Relaxed structures: Cu2PbPAs

Hydrostatic pressure was applied to Cu2PbPAs. The atoms and the lattice relaxed at each pressure.

Cu2PbPAs (P4mm), unstable to distortion according to a learned potential, relaxed in PBE (VASP):
{"group": "P4mm", "cell": {"a": 3.794, "c": 7.429}, "sites": [["As", "1b", 0.5, 0.5, 0.3765], ["Cu", "2c", 0, 0.5, 0.5852], ["P", "1a", 0, 0, 0.7843], ["Pb", "1b", 0.5, 0.5, 0.969]]}

Cu2PbPAs (P4mm), at 2 GPa, relaxed in PBE (VASP):
{"group": "P4mm", "cell": {"a": 3.744, "c": 7.374}, "sites": [["As", "1b", 0.5, 0.5, 0.373], ["Cu", "2c", 0, 0.5, 0.5846], ["P", "1a", 0, 0, 0.7868], ["Pb", "1b", 0.5, 0.5, 0.9713]]}

Cu2PbPAs (P4mm), at 4 GPa, relaxed in PBE (VASP):
{"group": "P4mm", "cell": {"a": 3.701, "c": 7.331}, "sites": [["As", "1b", 0.5, 0.5, 0.3702], ["Cu", "2c", 0, 0.5, 0.584], ["P", "1a", 0, 0, 0.7889], ["Pb", "1b", 0.5, 0.5, 0.9731]]}

Cu2PbPAs (P4mm), at 6 GPa, relaxed in PBE (VASP):
{"group": "P4mm", "cell": {"a": 3.664, "c": 7.293}, "sites": [["As", "1b", 0.5, 0.5, 0.3679], ["Cu", "2c", 0, 0.5, 0.5836], ["P", "1a", 0, 0, 0.7907], ["Pb", "1b", 0.5, 0.5, 0.9745]]}

Cu2PbPAs (P4mm), at 8 GPa, relaxed in PBE (VASP):
{"group": "P4mm", "cell": {"a": 3.629, "c": 7.26}, "sites": [["As", "1b", 0.5, 0.5, 0.3658], ["Cu", "2c", 0, 0.5, 0.5832], ["P", "1a", 0, 0, 0.7923], ["Pb", "1b", 0.5, 0.5, 0.9757]]}
